Relaxed structures from a DFT study of an adatom of Ti on the S face on free-standing monolayer WSSe (Janus 2H)

They can include metastable forms and reference structures, such as a clean host or a free molecule. Learned potentials proposed many of the starting structures, and made any amorphous part.

A slab (S36Se36TiW36, charge +2, net moment 2 μB), relaxed in r2SCAN+rVV10:
109
Lattice="19.4011 0 0 -9.7005 16.8018 0 0 0 19" pbc="T T F"
Se 3.237 1.868 7.143
Se 6.467 1.869 7.126
Se 9.701 1.869 7.116
Se 12.935 1.869 7.126
Se 16.165 1.868 7.143
Se -1.62 4.666 7.138
Se 1.621 4.666 7.138
Se 4.853 4.665 7.126
Se 8.085 4.667 7.115
Se 11.317 4.667 7.115
Se 14.55 4.665 7.126
Se -3.235 7.466 7.118
Se 0.001 7.463 7.122
Se 3.236 7.466 7.118
Se 6.47 7.466 7.116
Se 9.701 7.467 7.115
Se 12.933 7.466 7.116
Se -4.852 10.266 7.118
Se -1.617 10.267 7.114
Se 1.618 10.267 7.114
Se 4.853 10.266 7.118
Se 8.087 10.267 7.126
Se 11.315 10.267 7.126
Se -6.469 13.065 7.138
Se -3.237 13.07 7.122
Se 0.001 13.069 7.114
Se 3.238 13.07 7.122
Se 6.471 13.065 7.138
Se 9.701 13.065 7.143
Se -4.849 15.872 7.138
Se -1.616 15.871 7.118
Se 1.617 15.871 7.118
Se 4.85 15.872 7.138
Se 0.001 1.878 7.164
Se -8.073 15.863 7.164
Se 8.074 15.863 7.164
W 0.001 0 8.839
W 6.476 0.003 8.828
W 9.701 0.003 8.817
W 12.926 0.003 8.828
W 4.859 2.805 8.837
W 8.088 2.804 8.819
W 11.314 2.804 8.819
W 14.543 2.805 8.837
W 0.001 5.603 8.832
W 3.241 5.607 8.828
W 6.472 5.602 8.819
W 9.701 5.6 8.815
W 12.93 5.602 8.819
W 16.161 5.607 8.828
W -1.618 8.401 8.817
W 1.619 8.401 8.817
W 4.854 8.399 8.817
W 8.086 8.396 8.819
W 11.317 8.396 8.819
W 14.549 8.399 8.817
W -3.233 11.199 8.817
W 0.001 11.201 8.813
W 3.234 11.199 8.817
W 6.466 11.192 8.828
W 9.701 11.192 8.837
W 12.936 11.192 8.828
W -4.848 14 8.832
W -1.615 14.002 8.817
W 1.616 14.002 8.817
W 4.849 14 8.832
W 3.255 0.014 8.854
W 16.147 0.014 8.853
W 1.64 2.811 8.854
W 17.762 2.811 8.854
W 8.086 13.976 8.853
W 11.316 13.976 8.854
S 9.701 1.869 10.35
S 8.089 4.67 10.349
S 11.313 4.67 10.349
S 6.47 7.466 10.35
S 9.701 7.462 10.349
S 12.933 7.466 10.349
S -1.615 10.268 10.346
S 1.616 10.268 10.346
S 0.001 13.066 10.346
S 0 1.898 10.37
S 3.258 1.881 10.382
S 6.483 1.871 10.358
S 12.919 1.871 10.358
S 16.144 1.88 10.382
S -1.627 4.692 10.366
S 1.628 4.692 10.366
S 4.862 4.678 10.358
S 14.54 4.678 10.358
S -3.236 7.476 10.351
S 0.001 7.477 10.352
S 3.238 7.476 10.351
S -4.844 10.26 10.351
S 4.845 10.26 10.351
S 8.08 10.252 10.358
S 11.322 10.252 10.358
S -6.45 13.046 10.366
S 6.451 13.046 10.366
S 9.701 13.041 10.382
S -3.225 13.063 10.352
S 3.226 13.063 10.352
S -8.056 15.852 10.37
S -4.823 15.865 10.366
S -1.607 15.867 10.351
S 1.608 15.867 10.351
S 4.824 15.865 10.366
S 8.057 15.852 10.37
Ti 0 0 11.886

A slab (S36Se36TiW36), relaxed in r2SCAN+rVV10:
109
Lattice="19.4011 0 0 -9.7005 16.8018 0 0 0 19" pbc="T T F"
Se 0.006 1.889 7.147
Se 16.163 1.889 7.147
Se 3.235 1.867 7.171
Se 6.469 1.868 7.17
Se 9.7 1.868 7.17
Se 12.934 1.867 7.171
Se -1.616 4.672 7.173
Se 1.625 4.666 7.178
Se 4.853 4.673 7.173
Se 8.084 4.675 7.174
Se 11.316 4.673 7.173
Se 14.544 4.666 7.178
Se -3.236 7.469 7.176
Se 0.004 7.469 7.176
Se 3.24 7.475 7.181
Se 6.472 7.48 7.188
Se 9.697 7.48 7.188
Se 12.929 7.475 7.181
Se -4.855 10.27 7.187
Se -1.616 10.267 7.178
Se 1.623 10.27 7.187
Se 4.862 10.287 7.204
Se 8.084 10.292 7.219
Se 11.306 10.287 7.204
Se -6.479 13.064 7.201
Se -3.235 13.064 7.178
Se 0.002 13.064 7.178
Se 3.247 13.064 7.201
Se -8.055 15.825 7.164
Se 4.822 15.825 7.164
Se -4.843 15.863 7.176
Se -1.616 15.866 7.172
Se 1.611 15.863 7.176
Se 6.535 13.121 7.324
Se 9.634 13.121 7.324
Se 8.084 15.835 7.27
W 0.043 0.036 8.829
W 16.126 0.036 8.829
W 3.24 0.001 8.868
W 6.471 0 8.871
W 9.698 0 8.871
W 12.929 0.001 8.868
W -1.616 2.802 8.856
W 1.626 2.8 8.873
W 4.854 2.804 8.869
W 8.084 2.804 8.868
W 11.315 2.804 8.869
W 14.543 2.8 8.873
W -3.235 5.6 8.872
W 0.002 5.6 8.872
W 3.238 5.604 8.875
W 6.468 5.603 8.876
W 9.701 5.603 8.876
W 12.931 5.604 8.875
W -4.849 8.399 8.879
W -1.616 8.398 8.874
W 1.617 8.399 8.879
W 4.849 8.402 8.887
W 8.084 8.404 8.896
W 11.32 8.402 8.887
W -6.46 11.199 8.898
W -3.23 11.198 8.878
W -0.002 11.198 8.878
W 3.228 11.199 8.898
W 6.462 11.185 8.931
W 9.707 11.185 8.931
W -8.057 14.008 8.927
W -4.843 13.998 8.881
W -1.616 14 8.873
W 1.611 13.998 8.881
W 4.824 14.008 8.927
W 8.084 14.098 9.13
S -0.005 1.88 10.435
S 3.247 1.867 10.398
S 6.471 1.869 10.397
S 9.698 1.869 10.397
S 12.922 1.867 10.398
S 16.174 1.88 10.435
S -1.616 4.665 10.395
S 1.622 4.67 10.401
S 4.853 4.667 10.403
S 8.084 4.666 10.403
S 11.316 4.667 10.403
S 14.547 4.67 10.401
S -3.231 7.463 10.405
S -0.001 7.463 10.405
S 3.231 7.464 10.411
S 6.465 7.461 10.415
S 9.704 7.461 10.415
S 12.938 7.464 10.411
S -4.837 10.261 10.415
S -1.616 10.262 10.407
S 1.605 10.261 10.415
S 4.83 10.25 10.437
S 11.339 10.25 10.437
S -6.434 13.063 10.435
S -3.225 13.066 10.408
S -0.007 13.066 10.408
S 3.202 13.063 10.435
S -8.087 15.893 10.409
S -4.845 15.872 10.403
S -1.616 15.869 10.401
S 1.613 15.872 10.403
S 4.854 15.893 10.409
S 8.084 10.25 10.455
S 6.386 13.025 10.474
S 9.783 13.025 10.474
Ti 17.785 0.026 10.892
S 8.085 14.93 11.853

A slab (S36Se36TiW36, net moment 4 μB), relaxed in r2SCAN+rVV10:
109
Lattice="19.4011 0 0 -9.7005 16.8018 0 0 0 19" pbc="T T F"
Se -3.233 7.469 7.149
Se 3.234 7.469 7.149
Se 6.466 7.463 7.147
Se 9.701 7.462 7.146
Se 12.936 7.463 7.147
Se -4.85 10.268 7.148
Se -1.616 10.271 7.149
Se 1.617 10.271 7.149
Se 4.85 10.269 7.148
Se 8.084 10.262 7.148
Se 11.317 10.261 7.148
Se 9.7 13.052 7.143
Se 0.001 1.87 7.174
Se 3.234 1.867 7.161
Se 6.462 1.868 7.161
Se 9.701 1.866 7.154
Se 12.94 1.867 7.162
Se 16.168 1.867 7.161
Se -1.616 4.666 7.161
Se 1.617 4.665 7.162
Se 4.849 4.663 7.156
Se 8.083 4.664 7.151
Se 11.319 4.664 7.151
Se 14.553 4.663 7.156
Se 0.001 7.468 7.151
Se -6.469 13.069 7.155
Se -3.237 13.073 7.154
Se 0.001 13.072 7.152
Se 3.238 13.073 7.155
Se 6.47 13.07 7.157
Se -8.105 15.874 7.195
Se -4.863 15.875 7.171
Se -1.619 15.87 7.156
Se 1.62 15.871 7.156
Se 4.864 15.875 7.171
Se 8.106 15.874 7.196
W 6.469 5.601 8.85
W 9.701 5.599 8.848
W 12.933 5.601 8.85
W -4.851 8.401 8.846
W -1.616 8.405 8.847
W 1.617 8.405 8.847
W 4.852 8.401 8.846
W 8.083 8.393 8.845
W 11.318 8.393 8.845
W -6.465 11.196 8.848
W -3.233 11.202 8.848
W 0 11.204 8.848
W 3.234 11.202 8.848
W 6.466 11.196 8.849
W 0.001 0.047 8.897
W 3.235 0.022 8.877
W 6.47 0 8.858
W 9.701 0.001 8.853
W 12.932 0 8.859
W 16.167 0.022 8.877
W 1.628 2.809 8.871
W 4.848 2.804 8.863
W 8.087 2.801 8.853
W 11.315 2.801 8.853
W 14.554 2.804 8.863
W 17.774 2.81 8.871
W -3.236 5.608 8.853
W 0 5.608 8.858
W 3.237 5.608 8.853
W 9.701 11.191 8.851
W -4.853 14 8.86
W -1.616 14.002 8.852
W 1.617 14.002 8.852
W 4.853 14 8.861
W 8.102 13.96 8.855
W 11.3 13.959 8.854
S 3.242 1.88 10.41
S 6.472 1.87 10.387
S 9.701 1.867 10.384
S 12.93 1.87 10.387
S 16.161 1.881 10.41
S -1.623 4.691 10.389
S 1.624 4.691 10.389
S 4.854 4.676 10.385
S 8.086 4.669 10.38
S 11.316 4.669 10.38
S 14.547 4.676 10.385
S -3.235 7.476 10.378
S 0 7.478 10.38
S 3.236 7.476 10.378
S 6.467 7.467 10.377
S 9.701 7.464 10.376
S 12.935 7.467 10.377
S -4.849 10.265 10.377
S -1.616 10.27 10.377
S 1.617 10.271 10.377
S 4.849 10.265 10.378
S 8.082 10.255 10.377
S 11.32 10.256 10.376
S 9.701 13.035 10.399
S -6.464 13.053 10.386
S -3.231 13.065 10.382
S 0 13.068 10.381
S 3.232 13.065 10.383
S 6.465 13.053 10.386
S -8.06 15.832 10.424
S 8.064 15.834 10.423
S -4.841 15.867 10.39
S -1.613 15.867 10.385
S 1.614 15.867 10.385
S 4.843 15.868 10.391
S 0 1.977 10.471
Ti 0.005 0.064 11.857

A slab (S36Se36TiW36, net moment 2 μB), relaxed in r2SCAN+rVV10:
109
Lattice="19.4011 0 0 -9.7005 16.8018 0 0 0 19" pbc="T T F"
Se 3.241 1.872 7.148
Se 6.468 1.87 7.148
Se 9.701 1.869 7.135
Se 12.935 1.87 7.149
Se 16.161 1.872 7.148
Se 4.853 4.667 7.149
Se 8.085 4.668 7.136
Se 11.318 4.668 7.136
Se 14.55 4.667 7.148
Se -3.232 7.467 7.14
Se 0.001 7.465 7.141
Se 3.234 7.467 7.14
Se 6.469 7.468 7.135
Se 9.701 7.468 7.136
Se 12.934 7.468 7.135
Se -4.85 10.269 7.14
Se -1.616 10.268 7.136
Se 1.618 10.268 7.136
Se 4.852 10.269 7.14
Se 8.087 10.268 7.148
Se 11.316 10.268 7.148
Se -3.236 13.071 7.141
Se 0.001 13.07 7.136
Se 3.237 13.071 7.141
Se 9.701 13.062 7.148
Se -1.617 15.87 7.14
Se 1.618 15.87 7.14
Se 0.001 1.845 7.21
Se -1.614 4.658 7.163
Se 1.616 4.659 7.163
Se -6.474 13.075 7.162
Se 6.475 13.075 7.163
Se -8.104 15.881 7.21
Se -4.859 15.873 7.163
Se 4.86 15.873 7.163
Se 8.104 15.881 7.21
W 6.476 0.001 8.844
W 9.701 0.005 8.836
W 12.926 0.001 8.844
W 8.093 2.805 8.837
W 11.31 2.805 8.837
W -3.237 5.609 8.844
W 3.239 5.609 8.844
W 6.475 5.607 8.837
W 9.701 5.602 8.835
W 12.928 5.607 8.837
W -1.613 8.404 8.836
W 1.615 8.404 8.836
W 4.855 8.4 8.836
W 8.083 8.393 8.837
W 11.319 8.393 8.837
W 14.548 8.4 8.836
W -6.462 11.195 8.844
W -3.23 11.203 8.835
W 0.001 11.202 8.833
W 3.231 11.203 8.836
W 6.463 11.195 8.844
W -1.616 13.999 8.836
W 1.617 13.999 8.836
W 0 0.001 8.941
W 3.257 0.04 8.871
W 16.145 0.04 8.871
W 1.663 2.802 8.871
W 4.852 2.802 8.853
W 14.55 2.802 8.853
W 17.739 2.801 8.871
W 0.001 5.611 8.854
W 9.701 11.201 8.853
W -4.841 13.998 8.854
W 4.843 13.998 8.854
W 8.107 13.964 8.871
W 11.295 13.964 8.871
S 0.001 1.947 10.418
S 3.264 1.884 10.413
S 6.482 1.871 10.371
S 9.701 1.868 10.368
S 12.92 1.871 10.371
S 16.139 1.885 10.412
S -1.627 4.69 10.38
S 1.628 4.69 10.38
S 4.862 4.679 10.371
S 8.088 4.67 10.366
S 11.315 4.67 10.366
S 14.541 4.679 10.371
S -3.234 7.477 10.366
S 0.001 7.482 10.372
S 3.236 7.477 10.367
S 6.468 7.469 10.368
S 9.701 7.464 10.366
S 12.935 7.469 10.368
S -4.843 10.263 10.366
S -1.614 10.27 10.364
S 1.616 10.27 10.364
S 4.845 10.263 10.366
S 8.081 10.255 10.371
S 11.322 10.255 10.371
S -6.453 13.049 10.38
S 6.454 13.049 10.38
S 9.701 13.036 10.412
S -3.222 13.063 10.371
S 0.001 13.067 10.364
S 3.223 13.063 10.372
S -8.014 15.83 10.418
S 8.015 15.829 10.419
S -4.825 15.867 10.38
S -1.608 15.867 10.366
S 1.609 15.867 10.367
S 4.827 15.868 10.38
Ti 0.001 0 11.865

A slab (S36Se36TiW36, net moment 2 μB), relaxed in r2SCAN+rVV10:
109
Lattice="19.4011 0 0 -9.7005 16.8018 0 0 0 19" pbc="T T F"
Se 3.247 1.874 7.346
Se -0.016 1.929 7.38
Se 6.485 1.872 7.35
Se 9.724 1.874 7.373
Se 12.963 1.873 7.426
Se 14.561 4.648 7.433
Se -1.631 4.655 7.423
Se 1.621 4.691 7.363
Se 4.865 4.679 7.35
Se 8.105 4.679 7.367
Se 11.336 4.672 7.399
Se -3.24 7.459 7.406
Se -0.009 7.467 7.378
Se 3.239 7.483 7.357
Se 6.486 7.483 7.373
Se 9.715 7.48 7.399
Se 12.937 7.468 7.412
Se -4.86 10.265 7.406
Se -1.624 10.264 7.381
Se 1.617 10.272 7.37
Se 4.86 10.28 7.385
Se 8.104 10.289 7.426
Se 11.307 10.285 7.434
Se -6.485 13.061 7.424
Se -3.238 13.06 7.378
Se 0.004 13.066 7.37
Se 3.248 13.076 7.402
Se -8.037 15.82 7.381
Se -4.827 15.859 7.363
Se -1.6 15.865 7.357
Se 1.633 15.87 7.385
Se 16.175 1.813 7.511
Se 6.493 13.096 7.49
Se 9.659 13.101 7.513
Se 4.887 15.875 7.489
Se 8.12 15.888 7.663
W 4.868 2.81 9.046
W 3.279 0.007 9.06
W 6.491 0.005 9.053
W 9.7 0.001 9.067
W 12.905 0 9.12
W 0.196 0.112 9.088
W 1.645 2.836 9.061
W 8.093 2.806 9.059
W 11.319 2.805 9.097
W -3.231 5.609 9.122
W 0.011 5.611 9.085
W 3.25 5.618 9.053
W 6.477 5.605 9.059
W 9.708 5.604 9.085
W 12.938 5.603 9.113
W -4.846 8.402 9.107
W -1.614 8.404 9.086
W 1.619 8.403 9.064
W 4.852 8.399 9.067
W 8.089 8.399 9.096
W 11.322 8.402 9.113
W -6.458 11.197 9.123
W -3.229 11.201 9.087
W -0.002 11.2 9.071
W 3.224 11.194 9.083
W 6.453 11.175 9.12
W -4.835 14.005 9.086
W -1.614 14.001 9.065
W 1.606 13.996 9.083
W -1.613 2.82 9.15
W 14.552 2.804 9.159
W 9.705 11.199 9.159
W -8.064 13.993 9.152
W 4.815 13.981 9.157
W 8.043 13.967 9.28
W 6.417 16.782 9.279
S 3.269 1.888 10.582
S 6.477 1.874 10.58
S 9.689 1.866 10.603
S -1.598 4.708 10.648
S 1.652 4.696 10.596
S 4.862 4.672 10.58
S 8.081 4.665 10.596
S 11.309 4.669 10.628
S -3.222 7.484 10.636
S 0.013 7.478 10.609
S 3.237 7.47 10.593
S 6.461 7.457 10.602
S 9.699 7.458 10.628
S 12.939 7.47 10.641
S 4.822 10.235 10.62
S -4.829 10.268 10.637
S -1.608 10.272 10.612
S 1.607 10.258 10.603
S 3.181 13.037 10.641
S -6.42 13.062 10.65
S -3.217 13.073 10.609
S -0.012 13.063 10.603
S -4.807 15.884 10.596
S -1.613 15.87 10.593
S 1.575 15.86 10.62
S 12.905 1.871 10.655
S 16.166 1.902 10.719
S 0.059 1.969 10.673
S 14.548 4.689 10.661
S 8.073 10.239 10.654
S 11.336 10.253 10.662
S 6.377 12.962 10.7
S 9.73 13.047 10.72
S 4.714 15.843 10.7
S -7.961 15.868 10.675
S 7.54 15.554 11.152
Ti 9.435 16.645 11.654

A slab (S36Se36TiW36, charge +1, net moment 3 μB), relaxed in r2SCAN+rVV10:
109
Lattice="19.4011 0 0 -9.7005 16.8018 0 0 0 19" pbc="T T F"
Se 3.237 1.869 7.125
Se 6.467 1.869 7.114
Se 9.701 1.868 7.105
Se 12.936 1.869 7.114
Se 16.165 1.868 7.124
Se -1.617 4.66 7.125
Se 1.618 4.66 7.125
Se 4.852 4.665 7.114
Se 8.085 4.667 7.105
Se 11.318 4.667 7.105
Se 14.55 4.665 7.114
Se -3.234 7.466 7.107
Se 0.001 7.462 7.111
Se 3.235 7.466 7.107
Se 6.469 7.467 7.105
Se 9.701 7.467 7.105
Se 12.933 7.467 7.105
Se -4.851 10.268 7.107
Se -1.617 10.267 7.105
Se 1.618 10.267 7.105
Se 4.853 10.268 7.107
Se 8.087 10.268 7.114
Se 11.316 10.268 7.114
Se -6.472 13.071 7.125
Se -3.238 13.071 7.111
Se 0.001 13.069 7.105
Se 3.239 13.071 7.111
Se 6.474 13.071 7.125
Se 9.701 13.065 7.125
Se -4.855 15.872 7.126
Se -1.617 15.87 7.107
Se 1.618 15.87 7.107
Se 4.856 15.872 7.125
Se 0.001 1.851 7.167
Se -8.096 15.876 7.167
Se 8.097 15.876 7.167
W 3.252 0.021 8.838
W 6.474 0.002 8.813
W 9.701 0.002 8.805
W 12.928 0.002 8.813
W 16.15 0.02 8.838
W 1.644 2.805 8.838
W 4.857 2.804 8.821
W 8.088 2.803 8.807
W 11.315 2.803 8.807
W 14.545 2.804 8.821
W 17.758 2.805 8.838
W -3.238 5.605 8.813
W 0.001 5.601 8.821
W 3.239 5.605 8.813
W 6.472 5.602 8.807
W 9.701 5.6 8.804
W 12.931 5.602 8.807
W -4.851 8.4 8.805
W -1.617 8.401 8.805
W 1.618 8.401 8.805
W 4.853 8.4 8.805
W 8.085 8.397 8.807
W 11.317 8.397 8.807
W -6.465 11.194 8.813
W -3.233 11.2 8.805
W 0.001 11.201 8.803
W 3.234 11.2 8.806
W 6.466 11.194 8.813
W 9.701 11.194 8.821
W -4.849 14.001 8.821
W -1.615 14.002 8.806
W 1.616 14.002 8.806
W 4.85 14.001 8.821
W 8.093 13.976 8.838
W 11.309 13.976 8.838
W 0 0 8.88
S 6.48 1.87 10.343
S 9.701 1.868 10.337
S 12.922 1.87 10.343
S 4.86 4.676 10.343
S 8.088 4.669 10.336
S 11.314 4.669 10.336
S 14.542 4.676 10.343
S -3.235 7.474 10.338
S 0.001 7.475 10.339
S 3.237 7.474 10.338
S 6.469 7.467 10.337
S 9.701 7.463 10.336
S 12.934 7.467 10.336
S -4.845 10.262 10.338
S -1.615 10.268 10.334
S 1.616 10.268 10.334
S 4.847 10.262 10.338
S 8.081 10.255 10.343
S 11.321 10.255 10.343
S -3.226 13.064 10.339
S 0.001 13.066 10.334
S 3.227 13.064 10.339
S -1.609 15.867 10.338
S 1.61 15.867 10.338
S 0 1.927 10.384
S 3.257 1.88 10.372
S 16.146 1.88 10.371
S -1.627 4.688 10.352
S 1.628 4.688 10.352
S -6.454 13.048 10.352
S 6.455 13.048 10.352
S 9.701 13.042 10.372
S -8.031 15.838 10.385
S 8.033 15.839 10.383
S -4.827 15.867 10.352
S 4.828 15.867 10.352
Ti -0.001 0 11.895

A slab (S36Se36TiW36, charge +1, net moment 3 μB), relaxed in r2SCAN+rVV10:
109
Lattice="19.4011 0 0 -9.7005 16.8018 0 0 0 19" pbc="T T F"
Se 3.233 1.858 7.3
Se 6.467 1.861 7.27
Se 9.703 1.861 7.27
Se 12.937 1.858 7.299
Se 1.609 4.669 7.3
Se 4.847 4.664 7.266
Se 8.085 4.664 7.254
Se 11.322 4.664 7.266
Se 14.56 4.669 7.3
Se -3.228 7.455 7.298
Se -0.005 7.455 7.298
Se 3.229 7.469 7.27
Se 6.465 7.468 7.254
Se 9.703 7.468 7.254
Se 12.94 7.469 7.27
Se -4.847 10.268 7.28
Se -1.616 10.263 7.286
Se 1.615 10.269 7.28
Se 4.847 10.271 7.27
Se 8.084 10.272 7.266
Se 11.322 10.271 7.27
Se -6.474 13.078 7.298
Se -3.236 13.07 7.286
Se 0.004 13.07 7.286
Se 3.242 13.078 7.298
Se 6.462 13.074 7.3
Se 9.708 13.073 7.3
Se -4.862 15.87 7.298
Se -1.616 15.865 7.28
Se 1.631 15.87 7.298
Se -0.012 1.858 7.403
Se 16.182 1.858 7.402
Se -1.616 4.633 7.361
Se -8.111 15.884 7.361
Se 4.881 15.885 7.363
Se 8.085 15.884 7.402
W 3.245 0.005 9.02
W 6.472 0.001 8.98
W 9.698 0.001 8.98
W 12.924 0.004 9.02
W 1.667 2.828 9.017
W 4.865 2.804 8.977
W 8.085 2.803 8.961
W 11.305 2.804 8.977
W 14.503 2.828 9.017
W 0.01 5.607 9.02
W 3.245 5.609 8.977
W 6.471 5.602 8.954
W 9.698 5.602 8.954
W 12.924 5.609 8.977
W 16.159 5.607 9.02
W -1.616 8.403 8.993
W 1.62 8.403 8.98
W 4.853 8.399 8.961
W 8.084 8.397 8.954
W 11.315 8.399 8.961
W 14.548 8.402 8.98
W -6.466 11.197 8.98
W -3.233 11.201 8.982
W 0.001 11.201 8.982
W 3.234 11.198 8.98
W 6.465 11.187 8.977
W 9.704 11.187 8.977
W 8.085 13.945 9.017
W -4.847 14 8.993
W -1.616 14.002 8.982
W 1.616 14 8.993
W 4.85 13.989 9.02
W 11.32 13.989 9.02
W 0.001 -0.001 9.106
W 16.17 0 9.106
W -1.616 2.799 9.106
S 3.286 1.882 10.538
S 6.482 1.873 10.503
S 9.688 1.873 10.503
S 12.884 1.881 10.538
S 1.656 4.704 10.538
S 4.87 4.678 10.498
S 8.084 4.672 10.486
S 11.299 4.678 10.498
S 14.512 4.704 10.538
S -3.242 7.487 10.527
S 0.009 7.487 10.527
S 3.247 7.476 10.502
S 6.472 7.464 10.486
S 9.696 7.464 10.486
S 12.921 7.476 10.503
S 8.084 10.246 10.498
S -4.851 10.266 10.511
S -1.616 10.273 10.515
S 1.619 10.266 10.511
S 4.85 10.252 10.502
S 11.319 10.251 10.503
S 6.455 13.016 10.538
S 9.714 13.015 10.537
S -6.453 13.05 10.527
S -3.228 13.065 10.516
S -0.004 13.065 10.515
S 3.221 13.051 10.527
S -4.828 15.865 10.527
S -1.616 15.87 10.511
S 1.597 15.866 10.527
S 0.138 1.945 10.644
S 16.033 1.946 10.645
S -1.616 4.712 10.573
S 8.086 15.71 10.646
S -8.043 15.845 10.574
S 4.813 15.846 10.573
Ti 17.787 0.933 11.746

A slab (S36Se36TiW36, charge +1, net moment 1 μB), relaxed in r2SCAN+rVV10:
109
Lattice="19.4011 0 0 -9.7005 16.8018 0 0 0 19" pbc="T T F"
Se 6.467 1.868 7.15
Se 9.701 1.868 7.137
Se 12.936 1.869 7.15
Se 4.853 4.665 7.149
Se 8.085 4.667 7.136
Se 11.318 4.667 7.137
Se 14.55 4.665 7.15
Se -3.234 7.465 7.141
Se 0.001 7.462 7.144
Se 3.235 7.465 7.14
Se 6.47 7.467 7.137
Se 9.702 7.468 7.137
Se 12.934 7.467 7.137
Se -4.852 10.268 7.141
Se -1.617 10.267 7.136
Se 1.618 10.267 7.136
Se 4.853 10.268 7.141
Se -3.238 13.071 7.145
Se 0 13.069 7.137
Se 3.238 13.07 7.144
Se -1.618 15.87 7.141
Se 1.619 15.87 7.141
Se 0.001 1.854 7.209
Se 3.24 1.869 7.16
Se 16.164 1.869 7.161
Se -1.616 4.659 7.165
Se 1.618 4.658 7.165
Se 8.087 10.268 7.15
Se 11.315 10.268 7.151
Se -6.474 13.072 7.166
Se 6.474 13.071 7.166
Se 9.701 13.064 7.162
Se -8.094 15.874 7.209
Se -4.857 15.872 7.166
Se 4.857 15.872 7.166
Se 8.094 15.874 7.208
W 6.477 0.001 8.849
W 9.701 0.003 8.838
W 12.925 0.001 8.849
W 8.09 2.804 8.839
W 11.312 2.804 8.839
W -3.238 5.607 8.849
W 3.24 5.607 8.848
W 6.474 5.604 8.839
W 9.701 5.601 8.835
W 12.929 5.604 8.839
W -1.616 8.402 8.838
W 1.618 8.402 8.838
W 4.854 8.399 8.838
W 8.085 8.394 8.84
W 11.318 8.394 8.84
W 14.549 8.4 8.838
W -6.463 11.193 8.85
W -3.232 11.2 8.839
W 0.001 11.201 8.834
W 3.233 11.2 8.838
W 6.464 11.192 8.85
W -1.615 14.001 8.839
W 1.616 14.001 8.838
W 3.259 0.029 8.881
W 16.142 0.029 8.881
W 1.657 2.807 8.879
W 4.858 2.804 8.858
W 14.545 2.804 8.859
W 17.747 2.808 8.881
W 0.001 5.606 8.857
W 9.701 11.195 8.86
W -4.846 13.999 8.859
W 4.846 13.998 8.858
W 8.096 13.966 8.881
W 11.305 13.966 8.882
W 9.7 16.8 8.922
S 0.001 1.932 10.416
S 3.267 1.885 10.415
S 6.485 1.871 10.377
S 9.701 1.868 10.37
S 12.918 1.871 10.378
S 16.137 1.885 10.415
S -1.627 4.694 10.389
S 1.63 4.693 10.389
S 4.864 4.679 10.377
S 8.089 4.67 10.369
S 11.314 4.67 10.369
S 14.54 4.679 10.377
S -3.235 7.476 10.371
S 0.001 7.48 10.374
S 3.237 7.476 10.371
S 6.469 7.467 10.37
S 9.701 7.462 10.369
S 12.934 7.467 10.37
S -4.843 10.261 10.372
S -1.614 10.269 10.366
S 1.615 10.268 10.366
S 4.844 10.26 10.372
S 8.08 10.251 10.378
S 11.322 10.252 10.378
S -6.449 13.045 10.391
S 6.45 13.044 10.39
S 9.7 13.033 10.416
S -3.222 13.062 10.375
S 0 13.065 10.367
S 3.223 13.061 10.374
S -8.028 15.836 10.418
S 8.029 15.837 10.413
S -4.821 15.865 10.39
S -1.607 15.866 10.372
S 1.608 15.866 10.372
S 4.822 15.865 10.389
Ti 19.398 0.001 11.864

A slab (S36Se36TiW36, charge +2, net moment 2 μB), relaxed in HSE06:
109
Lattice="19.3317 0 0 -9.6658 16.7417 0 0 0 19" pbc="T T F"
Se 3.224 1.861 7.134
Se 6.443 1.862 7.115
Se 9.666 1.862 7.104
Se 12.889 1.862 7.115
Se 16.108 1.861 7.134
Se -1.614 4.648 7.128
Se 1.614 4.648 7.128
Se 4.834 4.648 7.115
Se 14.498 4.648 7.115
Se 8.055 4.651 7.103
Se 11.277 4.651 7.103
Se -3.224 7.439 7.107
Se 0 7.436 7.11
Se 3.224 7.439 7.107
Se 6.446 7.44 7.104
Se 9.666 7.44 7.103
Se 12.886 7.44 7.104
Se -4.835 10.23 7.107
Se -1.612 10.23 7.102
Se 1.612 10.23 7.103
Se 4.835 10.23 7.107
Se 8.057 10.231 7.115
Se 11.275 10.231 7.115
Se -6.448 13.02 7.128
Se -3.226 13.024 7.11
Se 0 13.022 7.102
Se 3.226 13.024 7.11
Se 6.448 13.02 7.128
Se 9.666 13.019 7.135
Se -4.833 15.816 7.128
Se -1.611 15.814 7.107
Se 1.612 15.814 7.107
Se 4.834 15.816 7.128
Se 0 1.869 7.159
Se -8.047 15.806 7.158
Se 8.047 15.807 7.158
W 0 0 8.832
W 3.242 0.014 8.841
W 6.453 0.002 8.812
W 9.666 0.002 8.801
W 12.879 0.002 8.812
W 16.09 0.014 8.841
W 1.634 2.801 8.841
W 4.841 2.795 8.822
W 8.058 2.793 8.803
W 11.274 2.793 8.803
W 14.491 2.795 8.822
W 17.699 2.801 8.841
W 0 5.583 8.818
W 3.229 5.587 8.812
W 6.449 5.582 8.803
W 9.666 5.58 8.799
W 12.884 5.582 8.803
W 16.103 5.587 8.812
W -1.612 8.372 8.801
W 1.613 8.372 8.801
W 4.835 8.369 8.801
W 8.056 8.366 8.803
W 11.276 8.366 8.803
W 14.497 8.37 8.801
W -3.222 11.159 8.801
W 0 11.161 8.797
W 3.222 11.159 8.801
W 6.442 11.152 8.812
W 9.666 11.152 8.822
W 12.89 11.152 8.812
W 8.057 13.927 8.841
W 11.275 13.927 8.841
W -4.831 13.95 8.817
W -1.609 13.952 8.801
W 1.61 13.952 8.801
W 4.831 13.95 8.818
S 6.46 1.864 10.339
S 9.666 1.862 10.329
S 12.872 1.864 10.339
S -1.622 4.677 10.348
S 1.622 4.677 10.348
S 4.845 4.662 10.339
S 8.06 4.653 10.329
S 11.273 4.653 10.329
S 14.487 4.662 10.339
S -3.225 7.45 10.332
S 3.225 7.45 10.332
S 6.446 7.44 10.33
S 9.666 7.435 10.329
S 12.886 7.44 10.33
S 0 7.451 10.332
S -4.826 10.224 10.332
S -1.609 10.232 10.326
S 1.609 10.232 10.326
S 4.827 10.224 10.332
S 8.05 10.215 10.339
S 11.282 10.215 10.339
S -6.426 12.998 10.348
S -3.213 13.016 10.332
S 0 13.019 10.326
S 3.213 13.016 10.332
S 6.426 12.998 10.348
S -4.804 15.808 10.348
S -1.601 15.81 10.332
S 1.602 15.81 10.332
S 4.805 15.808 10.348
S 0 1.895 10.357
S 3.248 1.875 10.365
S 16.084 1.875 10.365
S 9.666 12.992 10.365
S -8.024 15.794 10.357
S 8.024 15.794 10.357
Ti 0 0.001 11.898
